Relaxed surfaces of InRbW2O8 (P2/c)

Miller indices refer to the conventional cell with roughly a = 11.7 Å, b = 5.8 Å, c = 5.1 Å, beta = 91.0°. A slab's termination, or an adsorbate's site, needn't be the most stable one. Unless it was free, the lattice is the bulk crystal's, which may come from another functional.

A (100) slab (2 In, 16 O, 2 Rb and 4 W atoms), relaxed in r2SCAN+rVV10:
24
Lattice="5.0555 0 0 0 5.8519 0 0 0 27.0876" pbc="T T F"
Rb 3.814 1.848 8.242
O 0.766 2.141 9.896
O 3.2 3.731 9.903
O 2.886 0.538 10.214
O 0.328 5.337 10.16
W 1.319 1.03 11.104
W 3.857 4.808 11.075
O 4.826 0.622 12.216
O 2.292 5.233 12.203
O 2.018 2.2 12.376
O 4.552 3.64 12.354
In 1.265 4 13.534
In 3.791 1.851 13.553
O 0.503 2.212 14.734
O 3.038 3.652 14.712
O 2.764 0.619 14.884
O 0.229 5.229 14.872
W 1.199 1.044 16.012
W 3.736 4.822 15.984
O 4.728 0.515 16.928
O 2.17 5.314 16.874
O 1.856 2.121 17.185
O 4.29 3.711 17.192
Rb 1.241 4.004 18.846

A (110) slab (4 In, 32 O, 4 Rb and 8 W atoms), relaxed in r2SCAN+rVV10:
48
Lattice="5.0555 0 0 0.1998 12.6257 0 0 0 28.3112" pbc="T T F"
O 3.442 2.041 7.995
O 4.968 0.047 9.137
W 4.129 1.614 9.494
O 0.562 2.767 9.604
Rb 4.265 5.512 10.002
O 2.822 10.41 10.425
O 2.655 0.895 10.532
O 3.12 3.221 10.53
In 1.469 12.05 10.611
W 1.551 2.734 11.336
O 4.232 8.272 11.418
O 0.117 1.309 11.551
O 0.906 4.278 11.769
O 5.222 11.01 11.774
W 3.702 9.873 11.9
Rb 1.485 6.872 12.519
O 2.704 11.717 12.776
O 3.455 4.94 12.894
O 2.157 2.134 13.013
O 2.249 9.348 12.975
In 3.787 0.807 13.143
O 4.748 9.833 13.769
W 1.224 10.846 13.857
O 4.682 2.778 14.146
O 0.573 12.56 14.166
W 4.031 4.492 14.454
O 0.507 5.505 14.542
In 1.268 1.906 15.168
O 2.898 0.578 15.298
O 3.007 5.99 15.337
O 1.8 10.398 15.417
O 2.552 3.621 15.535
Rb 3.771 8.466 15.793
W 1.553 5.465 16.411
O 5.089 4.328 16.537
O 4.35 11.06 16.542
O 4.939 1.403 16.761
O 1.023 7.066 16.893
W 3.704 12.604 16.975
In 3.786 3.288 17.7
O 2.4 1.817 17.779
O 2.136 12.117 17.782
O 2.434 4.928 17.887
Rb 0.99 9.826 18.309
O 4.693 12.571 18.707
W 0.927 1.098 18.817
O 0.087 2.666 19.174
O 1.613 0.671 20.317
